Relaxed crystal structures

CaTiF6 (Fm-3m), relaxed in PBE:
{"group": "Fm-3m", "cell": {"a": 8.324}, "sites": [["Ca", "4a", 0, 0, 0], ["Ti", "4b", 0.5, 0.5, 0.5], ["F", "24e", 0.2734, 0, 0]]}

CaBeF4 (I41/amd), relaxed in PBE:
{"group": "I4_1/amd", "origin": 2, "cell": {"a": 7.014, "c": 6.103}, "sites": [["Ca", "4a", 0, 0.75, 0.125], ["Be", "4b", 0, 0.25, 0.375], ["F", "16h", 0, 0.075, 0.2138]]}

Ca(HF2)2 (Fddd), relaxed in PBE:
{"group": "Fddd", "origin": 1, "cell": {"a": 10.884, "b": 10.201, "c": 5.615}, "sites": [["Ca", "8a", 0, 0, 0], ["H", "16e", 0.3782, 0, 0], ["F", "32h", 0.3796, 0.0667, 0.1645]]}

CaBeF4 (P6222), relaxed in PBE:
{"group": "P6_222", "cell": {"a": 6.927, "c": 6.402}, "sites": [["Ca", "3c", 0.5, 0, 0], ["Be", "3d", 0.5, 0, 0.5], ["F", "12k", 0.4429, 0.1416, 0.3504]]}

CaBeF4 (I-42m), relaxed in PBE:
{"group": "I-42m", "cell": {"a": 4.925, "c": 6.029}, "sites": [["Ca", "2a", 0, 0, 0], ["Be", "2b", 0, 0, 0.5], ["F", "8i", 0.1826, 0.1826, 0.3505]]}

CaBeF4 (Fmm2), relaxed in PBE:
{"group": "Fmm2", "cell": {"a": 20.992, "b": 6.963, "c": 6.104}, "sites": [["Ca", "4a", 0, 0, 0], ["Ca", "8d", 0.1682, 0, 0.271], ["Be", "4a", 0, 0, 0.4956], ["Be", "8d", 0.1656, 0, 0.7725], ["F", "8d", 0.0596, 0, 0.3403], ["F", "8c", 0, 0.1791, 0.6476], ["F", "8d", 0.108, 0, 0.9334], ["F", "8d", 0.2276, 0, 0.9162], ["F", "16e", 0.1649, 0.1808, 0.6227]]}

Ca(HF2)2 (I-42d), relaxed in PBE:
{"group": "I-42d", "cell": {"a": 6.95, "c": 6.625}, "sites": [["Ca", "4b", 0, 0, 0.5], ["H", "8d", 0.1719, 0.25, 0.125], ["F", "16e", 0.1839, 0.0976, 0.1915]]}
